Relaxed structures from a DFT study of these cases:
- an In vacancy near the interface of amorphous HfO2 on amorphous In3GaZn2O8
- an In vacancy with added H near the interface of amorphous HfO2 on amorphous In3GaZn2O8

They can include metastable forms and reference structures, such as a clean host or a free molecule. Learned potentials proposed many of the starting structures, and made any amorphous part.

A periodic cell (Ga10Hf40In29O160Zn20, charge +1), relaxed in r2SCAN:
259
Lattice="11 0 0 0 11 0 0 0 26.6804" pbc="T T T"
In 1.72 9.228 0.242
O 4.349 5.731 0.336
O 5.061 0.015 0.503
Ga 0.829 4.076 0.743
O 3.47 8.25 0.731
O 10.502 5.39 0.931
In 9.624 1.819 0.967
Zn 5.085 1.882 1.07
O 0.399 7.784 1.138
O 6.994 5.286 1.443
Zn 6.893 7.367 1.418
O 7.392 9.653 1.482
O 8.838 7.336 1.577
In 9.584 9.396 1.792
In 1.907 0.951 1.883
O 0.582 2.594 1.919
In 4.875 9.501 1.938
O 0.672 10.234 1.861
O 1.941 5.059 1.965
In 3.657 6.51 2.118
Zn 7.197 0.425 2.252
O 3.572 2.159 2.386
In 8.876 5.259 2.351
Ga 0.721 6.444 2.412
O 9.195 0.407 2.523
O 6.41 2.27 2.54
Zn 5.919 4.118 2.494
O 9.12 3.19 2.788
O 5.393 7.609 2.784
O 3.124 10.421 2.869
Zn 3.01 3.792 3.241
O 2.1 7.337 3.316
O 4.585 5.023 3.5
O 5.775 10.703 3.549
In 1.504 9.269 3.619
O 10.491 5.923 3.678
Zn 4.217 0.852 3.809
O 10.233 9.079 3.873
Zn 7.735 2.383 4.003
In 10.964 3.341 3.985
O 7.87 5.634 4.247
O 0.6 1.267 4.316
In 9.905 0.073 4.582
O 1.831 3.941 4.727
In 5.777 6.585 4.686
In 9.264 7.375 4.709
O 7.985 0.675 5.045
O 7.303 8.085 4.992
In 6.609 9.945 5.335
O 3.478 1.375 5.464
O 9.749 3.649 5.644
O 1.865 9.508 5.641
O 7.008 3.08 5.714
O 3.813 6.946 5.661
Ga 8.079 4.624 5.824
In 2.561 5.281 6.11
In 1.514 1.06 6.208
O 6.307 5.477 6.392
Ga 3.295 8.536 6.402
O 4.708 9.741 6.355
O 10.101 7.904 6.552
O 10.64 10.95 6.602
Ga 4.239 0.469 6.882
Zn 5.425 3.647 6.853
In 7.543 1.429 7.057
Zn 0.514 9.144 7.099
O 0.914 5.482 7.342
O 7.267 10.372 7.29
O 5.482 1.668 7.476
O 3.761 4.319 7.476
O 8.793 5.34 7.457
In 10.526 3.917 7.664
O 2.711 0.312 7.884
O 0.811 2.224 7.905
Ga 9.376 7.037 7.944
O 2.376 8.25 8.009
O 9.022 2.352 8.123
Zn 6.779 5.966 8.187
In 10.289 0.616 8.58
O 7.769 7.523 8.728
Zn 1.533 6.608 8.784
O 5.044 7.793 8.942
O 6.238 4.264 8.958
O 0.453 9.778 9.049
In 6.824 9.448 9.07
Zn 2.094 2.01 9.34
O 10.597 7.109 9.408
Zn 5.319 1.302 9.49
In 4.161 4.58 9.547
In 2.668 9.84 9.486
O 5.38 6.724 9.643
O 8.854 10.109 9.692
O 4.826 10.401 9.651
O 7.173 1.431 9.751
In 7.97 3.44 9.839
O 9.986 4.296 9.803
O 3.935 2.523 9.859
O 2.59 5.81 10.146
Ga 10.215 8.915 10.208
O 10.34 1.193 10.553
O 2.287 0.549 10.705
Ga 9.78 5.949 10.804
O 1.616 3.056 11.13
In 8.368 0.624 11.232
O 7.98 5.34 11.217
O 6.51 9.123 11.162
O 9.135 7.741 11.355
In 7.03 7.165 11.459
O 3.176 9.119 11.517
Ga 4.91 9.99 11.625
In 10.611 3.046 11.656
Zn 0.725 0.346 11.78
O 8.507 2.741 11.833
In 3.535 1.973 11.925
O 0.063 9.478 11.875
O 4.026 4.133 12.019
In 2.047 4.942 11.978
O 5.356 0.816 12.212
O 10.891 5.342 12.157
O 5.345 6.792 12.627
In 1.631 8.381 12.825
Zn 8.071 4.261 12.966
O 8.146 10.654 13.024
O 10.831 1.429 13.138
Ga 4.944 5.13 13.233
In 9.299 8.847 13.177
O 2.235 6.469 13.465
O 2.62 1.022 13.569
O 5.119 9.794 13.637
O 6.366 4.095 13.743
O 1.185 3.897 13.873
O 10.816 7.639 13.929
O 7.738 7.668 13.903
Zn 5.846 8.016 14.074
Hf 6.318 0.384 14.198
O 9.283 4.692 14.383
Hf 0.128 5.681 14.372
Zn 3.373 10.429 14.415
Zn 9.759 0.72 14.692
Hf 1.181 2.055 14.665
O 2.328 8.776 14.776
O 4.315 5.283 14.995
O 5.233 1.923 15.058
O 8.032 0.448 15.375
Hf 3.139 6.946 15.44
O 0.454 10.906 15.359
Zn 8.318 6.734 15.488
O 10.405 2.424 15.635
Hf 5.846 3.909 15.731
O 4.912 7.934 15.735
O 1.54 5.809 15.961
O 5.78 10.72 16.111
O 2.453 2.421 16.202
O 10.052 6.018 16.238
O 7.525 2.838 16.344
O 6.988 5.471 16.322
O 3.07 10.786 16.335
Hf 9.286 3.932 16.386
Hf 1.344 9.743 16.676
Hf 4.341 1.246 16.831
O 7.663 7.968 16.988
Hf 5.822 8.952 17.224
Hf 7.806 0.965 17.311
O 4.692 3.405 17.305
O 2.512 7.815 17.34
O 10.814 8.314 17.386
O 0.108 4.107 17.592
O 9.485 10.704 17.639
Hf 0.641 6.439 17.706
Hf 1.992 3.332 17.902
O 8.633 4.67 18.186
O 5.949 1.284 18.277
O 9.224 2.081 18.274
Hf 7.084 6.038 18.308
Hf 9.039 8.828 18.316
O 5.326 7.395 18.442
O 4.494 9.905 18.535
O 7.228 10.046 18.508
O 1.28 10.679 18.479
O 3.357 1.91 18.66
O 2.176 5.165 18.756
O 0.881 2.142 19.12
Hf 10.473 0.566 19.239
O 5.996 4.816 19.299
Hf 5.236 3.01 19.421
Hf 10.036 3.681 19.434
Hf 3.594 8.148 19.365
O 10.667 5.869 19.512
O 8.342 7.202 19.463
O 1.467 7.711 19.747
O 10.004 9.496 19.988
Hf 5.906 10.713 20.041
Hf 2.498 0.675 20.069
O 6.819 2.433 20.487
O 4.514 1.045 20.709
O 9.815 1.946 20.718
O 8.69 4.512 20.717
Hf 1.517 5.775 20.662
O 3.617 6.592 20.667
O 2.716 9.702 20.725
O 5.098 9.057 20.925
O 0.638 0.186 21.005
O 0.468 3.994 21.045
O 4.296 3.701 21.127
Hf 9.279 6.356 21.134
Hf 0.696 9.077 21.193
O 7.345 10.677 21.383
O 2.297 1.933 21.697
O 0.086 6.979 21.892
Hf 7.482 3.473 21.984
Hf 0.315 2.144 22.077
O 8.015 7.621 22.085
Hf 4.397 5.496 22.216
O 6.41 5.199 22.381
O 2.255 5.632 22.549
Hf 4.142 2.154 22.637
Hf 3.903 9.131 22.584
Hf 8.197 9.533 22.668
O 1.955 8.56 22.821
O 10.21 9.407 22.796
O 4.188 0.033 23.104
O 8.858 5.373 23.078
O 6.182 2.355 23.246
O 8.88 2.615 23.284
O 4.799 7.364 23.279
O 4.031 4.054 23.622
O 0.597 0.67 23.719
O 0.424 3.251 23.814
Hf 7.257 6.584 23.799
Hf 1.341 6.864 23.831
O 7.267 8.644 24.273
O 8.605 10.922 24.265
O 3.203 1.839 24.545
Hf 9.712 4.211 24.546
Hf 7.511 1.714 24.683
Hf 10.498 10.254 24.69
O 6.13 0.186 24.915
O 10.93 5.902 24.921
O 3.741 9.197 24.86
O 5.757 5.789 25
O 2.797 6.302 25.063
Hf 4.123 0.122 25.242
O 0.569 8.498 25.239
Hf 1.161 1.904 25.253
O 8.043 3.509 25.505
O 8.402 6.258 25.494
Hf 3.86 4.306 25.595
Hf 4.484 7.373 25.586
Hf 7.272 9.89 26.072
O 10.832 0.581 26.197
O 10.595 3.13 26.208
O 9.28 9.153 26.229
O 5.304 3.132 26.325
O 2.175 3.49 26.296
Zn 6.754 4.685 26.313
Hf 10.021 7.11 26.364
O 2.374 0.293 26.48
O 6.03 8.289 26.572
O 7.915 0.959 26.662

A periodic cell (Ga10Hf40In29O160Zn20, charge -1), relaxed in r2SCAN:
259
Lattice="11 0 0 0 11 0 0 0 26.6804" pbc="T T T"
O 4.364 5.717 0.321
In 1.731 9.216 0.256
O 5.08 10.998 0.493
Ga 0.836 4.064 0.743
O 3.487 8.236 0.712
O 10.508 5.374 0.92
In 9.623 1.806 0.976
Zn 5.12 1.86 1.086
O 0.411 7.761 1.126
O 7.014 5.261 1.437
Zn 6.904 7.336 1.402
O 8.848 7.323 1.549
O 7.404 9.654 1.482
In 9.593 9.371 1.81
In 1.91 0.928 1.91
O 0.6 2.577 1.911
In 4.893 9.486 1.931
O 0.685 10.204 1.872
O 1.948 5.046 1.957
In 3.666 6.49 2.1
Zn 7.225 0.395 2.335
O 3.587 2.137 2.381
In 8.899 5.251 2.357
Ga 0.737 6.437 2.414
O 9.222 0.384 2.529
Zn 5.961 4.093 2.518
O 6.439 2.246 2.557
O 9.135 3.169 2.755
O 5.404 7.591 2.752
O 3.137 10.394 2.859
Zn 3.034 3.771 3.247
O 2.122 7.337 3.282
O 4.595 5.009 3.461
O 5.775 10.674 3.553
O 10.509 5.93 3.678
In 1.522 9.256 3.653
Zn 4.226 0.827 3.815
O 10.24 9.048 3.884
Zn 7.782 2.385 4.043
In 10.987 3.298 3.977
O 7.895 5.619 4.22
O 0.629 1.217 4.293
In 9.914 0.044 4.607
O 1.842 3.936 4.713
In 5.767 6.588 4.655
In 9.276 7.346 4.763
O 7.993 0.648 5.048
O 7.307 8.079 4.954
In 6.617 9.931 5.349
O 3.463 1.348 5.448
O 9.738 3.577 5.589
O 3.802 6.945 5.624
O 7.019 3.054 5.731
O 1.871 9.455 5.664
Ga 8.062 4.611 5.821
In 2.567 5.274 6.121
In 1.513 1.046 6.223
O 6.319 5.47 6.299
O 4.708 9.724 6.339
Ga 3.315 8.498 6.466
O 10.037 7.938 6.611
O 10.657 10.939 6.603
Ga 4.228 0.446 6.875
Zn 5.455 3.668 6.951
In 7.52 1.417 7.107
Zn 0.519 9.115 7.137
O 0.89 5.504 7.299
O 7.256 10.35 7.293
O 8.866 5.331 7.364
O 5.454 1.652 7.457
O 3.764 4.37 7.498
In 10.524 3.914 7.628
O 2.7 0.279 7.861
O 0.825 2.236 7.898
Zn 6.501 6.209 8.044
Ga 9.345 6.991 7.986
O 2.345 8.245 8.038
O 9.046 2.346 8.098
In 10.281 0.609 8.58
O 5.198 7.657 8.574
Zn 1.49 6.596 8.788
O 6.255 4.353 8.852
O 7.792 7.449 8.866
In 6.678 9.373 9.012
O 0.424 9.781 9.072
Zn 2.099 2.097 9.353
O 10.581 7.116 9.436
Zn 5.265 1.349 9.479
In 2.658 9.854 9.513
In 4.211 4.738 9.56
O 7.134 1.52 9.685
O 8.796 10.118 9.659
O 4.789 10.442 9.66
In 7.932 3.526 9.793
O 9.975 4.326 9.786
O 5.146 6.819 9.829
O 3.932 2.638 9.862
O 2.483 5.764 10.15
Ga 10.143 8.924 10.206
O 10.299 1.192 10.545
O 2.273 0.589 10.676
Ga 9.754 5.969 10.834
In 6.892 7.117 11.122
O 6.496 9.15 11.149
In 8.284 0.643 11.158
O 1.589 3.06 11.183
O 7.966 5.33 11.225
O 9.063 7.742 11.367
In 10.57 3.046 11.605
O 3.156 9.149 11.566
Ga 4.898 10.004 11.616
Zn 0.703 0.356 11.735
O 8.479 2.756 11.804
In 3.525 1.997 11.901
O 0.018 9.492 11.877
In 2.035 4.946 11.996
O 4.022 4.168 12.06
O 5.354 0.835 12.216
O 10.864 5.341 12.185
O 5.528 6.759 12.684
In 1.606 8.401 12.829
Zn 8.068 4.275 12.956
O 8.109 10.725 12.987
O 10.856 1.45 13.13
In 9.257 8.866 13.147
Ga 4.989 5.135 13.248
O 2.256 6.496 13.476
O 2.645 1.061 13.586
O 5.121 9.813 13.651
O 6.378 4.047 13.767
O 1.206 3.943 13.919
O 10.816 7.647 13.912
Zn 5.908 8.044 14.054
Hf 6.339 0.382 14.171
O 7.802 7.932 14.211
O 9.259 4.734 14.402
Hf 0.124 5.703 14.375
Zn 3.369 10.445 14.396
Zn 9.771 0.744 14.65
Hf 1.187 2.089 14.645
O 2.315 8.793 14.797
O 4.342 5.293 15.014
O 5.247 1.916 15.08
O 8.062 0.451 15.365
Hf 3.158 6.953 15.423
O 0.461 10.927 15.374
Zn 8.366 6.749 15.549
O 10.406 2.444 15.627
Hf 5.86 3.904 15.739
O 4.922 7.952 15.728
O 1.558 5.834 15.972
O 5.835 10.73 16.144
O 2.457 2.406 16.212
O 7.013 5.459 16.341
O 10.08 6.016 16.267
O 3.098 10.774 16.343
O 7.535 2.832 16.367
Hf 9.291 3.933 16.381
Hf 1.354 9.753 16.655
Hf 4.363 1.236 16.83
O 7.656 7.925 17.09
Hf 5.836 8.94 17.221
Hf 7.814 0.942 17.294
O 4.694 3.4 17.318
O 2.538 7.813 17.365
O 10.829 8.312 17.402
O 0.127 4.098 17.602
O 9.499 10.685 17.646
Hf 0.665 6.441 17.712
Hf 2.009 3.321 17.901
O 8.649 4.657 18.2
O 5.962 1.281 18.291
O 9.238 2.057 18.285
Hf 7.107 6.027 18.324
Hf 9.053 8.817 18.34
O 5.321 7.384 18.45
O 4.513 9.896 18.55
O 7.249 10.045 18.528
O 1.295 10.672 18.487
O 3.369 1.902 18.671
O 2.197 5.157 18.769
O 0.894 2.134 19.129
Hf 10.487 0.555 19.237
O 5.998 4.813 19.317
Hf 3.598 8.137 19.338
Hf 5.247 3.006 19.418
Hf 10.049 3.664 19.427
O 10.686 5.853 19.526
O 8.367 7.183 19.498
O 1.468 7.7 19.757
O 10.012 9.49 20.012
Hf 5.931 10.717 20.045
Hf 2.511 0.662 20.068
O 6.824 2.422 20.498
O 4.524 1.038 20.718
O 9.829 1.929 20.726
O 8.71 4.491 20.726
Hf 1.531 5.761 20.663
O 3.626 6.601 20.676
O 2.735 9.689 20.727
O 5.136 9.067 20.945
O 0.656 0.174 21.012
O 4.298 3.694 21.128
O 0.48 3.982 21.057
Hf 9.303 6.332 21.144
Hf 0.714 9.067 21.197
O 7.37 10.68 21.395
O 2.309 1.922 21.702
O 0.103 6.966 21.907
Hf 7.495 3.462 21.985
Hf 0.327 2.134 22.078
O 8.041 7.606 22.096
Hf 4.41 5.488 22.207
O 6.423 5.19 22.378
Hf 4.153 2.145 22.634
O 2.271 5.619 22.552
Hf 3.924 9.123 22.576
Hf 8.216 9.52 22.667
O 1.973 8.55 22.823
O 10.231 9.392 22.805
O 4.192 0.027 23.105
O 8.868 5.354 23.084
O 6.192 2.347 23.249
O 8.897 2.601 23.283
O 4.817 7.352 23.28
O 4.048 4.046 23.619
O 0.612 0.658 23.727
O 0.436 3.237 23.819
Hf 7.271 6.575 23.8
Hf 1.355 6.856 23.828
O 7.282 8.637 24.271
O 8.623 10.911 24.258
Hf 9.726 4.197 24.549
O 3.217 1.834 24.55
Hf 7.529 1.698 24.677
Hf 10.512 10.24 24.698
O 6.143 0.174 24.906
O 10.943 5.891 24.917
O 3.765 9.188 24.852
O 5.774 5.773 24.998
O 2.81 6.292 25.059
Hf 4.135 0.113 25.243
O 0.586 8.489 25.24
Hf 1.172 1.888 25.262
O 8.049 3.499 25.496
O 8.414 6.248 25.489
Hf 3.872 4.289 25.592
Hf 4.499 7.362 25.576
Hf 7.284 9.888 26.082
O 10.845 0.565 26.205
O 10.602 3.111 26.208
O 9.292 9.145 26.226
O 5.309 3.112 26.331
O 2.179 3.488 26.287
Zn 6.757 4.662 26.315
Hf 10.031 7.101 26.362
O 2.387 0.28 26.483
O 7.935 0.951 26.64
O 6.047 8.275 26.565

A periodic cell (Ga10Hf40In29O160Zn20, net moment 1 μB), relaxed in r2SCAN:
259
Lattice="11 0 0 0 11 0 0 0 26.6804" pbc="T T T"
In 1.722 9.242 0.249
O 4.346 5.735 0.323
O 5.064 0.01 0.501
Ga 0.837 4.074 0.748
O 3.47 8.254 0.714
O 10.511 5.393 0.929
In 9.628 1.826 0.962
Zn 5.073 1.869 1.077
O 0.393 7.792 1.133
O 7.008 5.288 1.423
Zn 6.899 7.372 1.407
O 7.408 9.655 1.472
O 8.844 7.332 1.585
In 9.592 9.391 1.795
In 1.897 0.959 1.931
O 0.576 2.6 1.918
In 4.87 9.496 1.936
O 0.68 10.234 1.869
O 1.934 5.038 1.995
In 3.651 6.496 2.103
Zn 7.217 0.419 2.269
O 3.569 2.168 2.404
Zn 5.921 4.097 2.429
In 8.876 5.251 2.351
Ga 0.72 6.445 2.403
O 9.222 0.408 2.499
O 6.424 2.259 2.529
O 5.385 7.598 2.746
O 9.131 3.189 2.794
O 3.125 10.414 2.886
Zn 3.016 3.793 3.311
O 2.106 7.345 3.271
O 4.601 4.998 3.441
O 5.782 10.698 3.529
In 1.506 9.26 3.63
O 10.497 5.916 3.677
Zn 4.238 0.851 3.801
O 10.237 9.093 3.881
Zn 7.731 2.407 4.011
In 10.98 3.378 3.999
O 7.866 5.591 4.248
O 0.665 1.297 4.296
In 9.945 0.123 4.548
In 5.779 6.54 4.63
In 9.245 7.366 4.685
O 1.848 3.929 4.817
O 7.283 8.062 4.884
O 8.005 0.67 4.995
In 6.632 9.918 5.301
O 3.497 1.359 5.456
O 3.833 6.843 5.59
O 7.031 3.051 5.743
O 9.756 3.658 5.656
O 1.816 9.306 5.663
Ga 8.037 4.632 5.873
In 1.551 1.216 6.248
O 4.709 9.654 6.25
In 2.637 5.227 6.256
O 6.262 5.462 6.364
Ga 3.306 8.419 6.36
O 10.687 0.075 6.562
O 9.918 7.959 6.556
Ga 4.223 0.354 6.833
Zn 5.457 3.532 6.931
In 7.597 1.381 7.041
Zn 0.362 9.181 6.969
O 7.38 10.311 7.212
O 5.508 1.501 7.435
O 8.785 5.352 7.444
O 0.972 5.57 7.43
O 3.766 4.141 7.581
In 10.506 4.01 7.657
O 2.704 0.198 7.823
O 0.887 2.376 7.93
Ga 9.148 7.092 7.946
O 2.692 7.985 8.041
O 9.065 2.294 8.148
Zn 6.338 6.115 8.126
In 10.411 0.62 8.601
O 7.544 7.595 8.727
O 6.33 3.994 8.785
O 0.529 9.768 8.873
Zn 1.526 6.634 9.024
In 7.038 9.697 9.134
Zn 2.091 2.93 9.32
O 10.442 7.03 9.286
In 2.667 9.647 9.324
Zn 5.282 1.243 9.419
O 7.175 1.032 9.677
In 4.406 4.562 9.672
O 5.272 6.431 9.689
O 9.095 10.057 9.716
O 4.773 10.282 9.71
In 8.009 3.397 9.765
O 10.038 4.248 9.801
O 3.934 2.456 9.945
O 2.301 5.063 9.914
Ga 10.513 8.799 10.226
O 10.5 1.202 10.569
O 1.511 7.964 10.585
Ga 9.752 5.932 10.785
In 6.819 7.063 10.985
In 8.518 0.573 11.221
O 7.964 5.288 11.153
O 6.634 9.145 11.166
O 2.52 10.856 11.167
O 1.666 2.805 11.293
O 9.139 7.684 11.299
Ga 5.138 10.146 11.635
O 8.475 2.693 11.734
In 10.595 3.06 11.662
Zn 0.755 0.395 11.909
In 3.658 2.033 12.019
O 4.078 4.195 12.026
In 2.049 4.862 12.015
O 10.927 9.613 11.993
O 3.179 9.838 12.039
O 10.883 5.246 12.132
O 5.474 0.93 12.25
O 5.487 6.835 12.625
In 1.478 8.27 12.707
Zn 8.061 4.262 12.903
O 8.152 10.726 13.042
In 9.2 8.8 13.073
O 10.799 1.505 13.181
Ga 5.017 5.206 13.234
O 2.288 6.441 13.415
O 2.654 1.118 13.599
O 5.236 9.841 13.639
O 6.381 4.083 13.738
O 10.759 7.538 13.839
O 1.226 3.906 13.897
Zn 5.927 8.045 14.051
Hf 6.391 0.412 14.23
O 7.802 7.889 14.208
Zn 3.352 10.391 14.277
O 9.278 4.634 14.362
Hf 0.105 5.646 14.367
Zn 9.782 0.705 14.699
Hf 1.193 2.068 14.703
O 2.279 8.751 14.68
O 4.346 5.312 14.983
O 5.233 1.935 15.072
O 8.085 0.431 15.417
Hf 3.135 6.973 15.38
O 0.496 10.944 15.356
Zn 8.373 6.765 15.576
O 10.419 2.43 15.676
Hf 5.847 3.916 15.728
O 4.899 7.979 15.701
O 1.543 5.841 15.941
O 2.468 2.421 16.232
O 10.06 5.985 16.237
O 5.842 10.76 16.162
O 7.014 5.457 16.335
O 3.114 10.758 16.258
O 7.516 2.822 16.352
Hf 9.27 3.917 16.39
Hf 1.387 9.749 16.647
Hf 4.351 1.234 16.826
O 7.642 7.937 17.084
Hf 5.818 8.947 17.208
Hf 7.806 0.949 17.332
O 4.704 3.415 17.314
O 2.51 7.844 17.314
O 10.807 8.31 17.377
O 0.128 4.112 17.604
Hf 0.656 6.448 17.693
O 9.496 10.698 17.658
Hf 2.01 3.342 17.92
O 8.64 4.667 18.198
O 5.95 1.29 18.301
O 9.235 2.079 18.282
Hf 7.097 6.036 18.321
Hf 9.048 8.828 18.337
O 5.304 7.397 18.433
O 4.492 9.916 18.527
O 7.238 10.052 18.524
O 1.306 10.682 18.459
O 3.372 1.912 18.666
O 2.196 5.187 18.753
O 0.899 2.141 19.128
Hf 10.494 0.568 19.233
O 5.99 4.833 19.323
Hf 3.597 8.155 19.35
Hf 5.247 3.019 19.419
Hf 10.046 3.682 19.431
O 10.68 5.874 19.515
O 8.354 7.194 19.492
O 1.472 7.719 19.74
O 10.014 9.497 20.004
Hf 5.916 10.72 20.038
Hf 2.514 0.676 20.067
O 6.826 2.443 20.495
O 4.522 1.048 20.718
O 9.831 1.942 20.718
O 8.711 4.507 20.729
Hf 1.525 5.783 20.657
O 3.619 6.61 20.673
O 2.727 9.705 20.727
O 5.108 9.061 20.918
O 0.654 0.185 21.001
O 0.485 3.997 21.044
O 4.294 3.703 21.127
Hf 9.295 6.352 21.14
Hf 0.71 9.079 21.193
O 7.347 10.684 21.392
O 2.308 1.932 21.701
O 0.1 6.983 21.895
Hf 7.489 3.481 21.988
Hf 0.328 2.146 22.074
O 8.032 7.622 22.092
Hf 4.402 5.498 22.206
O 6.416 5.206 22.378
O 2.263 5.633 22.547
Hf 4.152 2.155 22.634
Hf 3.915 9.134 22.576
Hf 8.21 9.535 22.663
O 1.968 8.561 22.82
O 10.225 9.409 22.798
O 4.194 0.035 23.105
O 8.86 5.373 23.087
O 6.19 2.361 23.251
O 8.895 2.615 23.279
O 4.812 7.369 23.277
O 4.041 4.057 23.617
O 0.61 0.672 23.721
O 0.436 3.252 23.813
Hf 7.259 6.593 23.797
Hf 1.348 6.868 23.826
O 7.275 8.654 24.266
O 8.617 10.923 24.258
O 3.216 1.845 24.549
Hf 9.726 4.205 24.539
Hf 7.526 1.71 24.677
Hf 10.509 10.254 24.689
O 6.136 0.191 24.915
O 10.931 5.907 24.916
O 3.747 9.2 24.853
O 5.759 5.789 24.995
O 2.801 6.303 25.055
Hf 4.128 0.122 25.244
O 0.58 8.502 25.238
Hf 1.173 1.901 25.26
O 8.053 3.509 25.497
O 8.398 6.272 25.498
Hf 3.867 4.307 25.59
Hf 4.485 7.378 25.58
Hf 7.28 9.894 26.071
O 10.841 0.578 26.196
O 10.603 3.13 26.204
O 9.287 9.151 26.222
O 2.177 3.503 26.29
Zn 6.769 4.691 26.294
O 5.303 3.143 26.35
Hf 10.024 7.112 26.359
O 2.383 0.307 26.49
O 7.928 0.963 26.646
O 6.037 8.291 26.558
